Relaxed crystal structures

ZnP2N4 (R-3), relaxed in r2SCAN:
{"group": "R-3", "cell": {"a": 13.271, "c": 8.724}, "sites": [["Zn", "18f", 0.1945, 0.9821, 0.7548], ["P", "18f", 0.1984, 0.996, 0.4173], ["P", "18f", 0.1924, 0.9777, 0.084], ["N", "18f", 0.194, 0.1327, 0.7463], ["N", "18f", 0.3522, 0.0031, 0.7476], ["N", "18f", 0.1103, 0.8931, 0.9462], ["N", "18f", 0.1237, 0.9114, 0.5568]]}

ZnBeSiO4 (R-3), relaxed in r2SCAN:
{"group": "R-3", "cell": {"a": 13.197, "c": 8.75}, "sites": [["Zn", "18f", 0.1934, 0.9747, 0.78], ["Si", "18f", 0.1956, 0.9892, 0.413], ["Be", "18f", 0.1877, 0.9774, 0.0798], ["O", "18f", 0.1982, 0.1284, 0.7435], ["O", "18f", 0.3531, 0.0072, 0.7574], ["O", "18f", 0.1099, 0.8867, 0.9505], ["O", "18f", 0.1179, 0.9143, 0.5637]]}

ZnBeSiO4 (R3), relaxed in r2SCAN:
{"group": "R3", "cell": {"a": 13.174, "c": 8.747}, "sites": [["Zn", "9b", 0.1909, 0.9784, 0.755], ["Zn", "9b", 0.8076, 0.0162, 0.2473], ["Si", "9b", 0.1982, 0.9928, 0.417], ["Si", "9b", 0.8048, 0.0207, 0.9155], ["Be", "9b", 0.194, 0.98, 0.084], ["Be", "9b", 0.8034, 0.0086, 0.5825], ["O", "9b", 0.1979, 0.1321, 0.7491], ["O", "9b", 0.8031, 0.8658, 0.2532], ["O", "9b", 0.349, 0.0027, 0.7493], ["O", "9b", 0.6513, 0.9965, 0.2504], ["O", "9b", 0.1122, 0.8952, 0.9429], ["O", "9b", 0.8856, 0.1028, 0.0566], ["O", "9b", 0.1221, 0.9088, 0.5581], ["O", "9b", 0.8793, 0.0893, 0.4405]]}

Zn3BeSi2O8 (R3), relaxed in r2SCAN:
{"group": "R3", "cell": {"a": 13.558, "c": 9.014}, "sites": [["Zn", "9b", 0.1943, 0.9749, 0.755], ["Zn", "9b", 0.8055, 0.0143, 0.2399], ["Zn", "9b", 0.806, 0.0126, 0.5813], ["Si", "9b", 0.2053, 0.9911, 0.403], ["Si", "9b", 0.8136, 0.0186, 0.9229], ["Be", "9b", 0.1923, 0.9801, 0.0803], ["O", "9b", 0.1941, 0.1198, 0.7683], ["O", "9b", 0.7864, 0.8602, 0.2481], ["O", "9b", 0.3468, -0.0035, 0.734], ["O", "9b", 0.6634, 0.0166, 0.2556], ["O", "9b", 0.1105, 0.9047, 0.941], ["O", "9b", 0.8883, 0.0992, 0.0625], ["O", "9b", 0.1408, 0.9201, 0.5516], ["O", "9b", 0.8882, 0.0964, 0.4112]]}

MgZnSiO4 (R3), relaxed in r2SCAN:
{"group": "R3", "cell": {"a": 13.929, "c": 9.319}, "sites": [["Si", "9b", 0.1958, 0.985, 0.7503], ["Si", "9b", 0.8046, 0.0176, 0.2497], ["Zn", "9b", 0.1917, 0.9761, 0.4189], ["Mg", "9b", 0.8062, 0.0219, 0.5818], ["Mg", "9b", 0.1919, 0.9818, 0.0855], ["Zn", "9b", 0.8098, 0.017, 0.9162], ["O", "9b", 0.2156, 0.1111, 0.7487], ["O", "9b", 0.7829, 0.8904, 0.2508], ["O", "9b", 0.3178, 0.9956, 0.7489], ["O", "9b", 0.6821, 0.0057, 0.2492], ["O", "9b", 0.1294, 0.9247, 0.8969], ["O", "9b", 0.8736, 0.0775, 0.1043], ["O", "9b", 0.1251, 0.9178, 0.6075], ["O", "9b", 0.8735, 0.0838, 0.3937]]}

Zn3BeSi2O8 (C2), relaxed in r2SCAN:
{"group": "I2", "cell": {"a": 6.368, "b": 6.764, "c": 6.803, "beta": 87.03}, "sites": [["Be", "2a", 0, 0.156, 0], ["Zn", "2b", 0.5, 0.352, 0], ["Zn", "4c", 0.7653, 0.2731, 0.6117], ["Si", "4c", 0.8606, 0.5093, 0.2415], ["O", "4c", 0.0029, 0.3058, 0.2062], ["O", "4c", 0.0153, 0.6976, 0.2639], ["O", "4c", 0.7105, 0.5071, 0.4487], ["O", "4c", 0.7213, 0.5365, 0.0512]]}
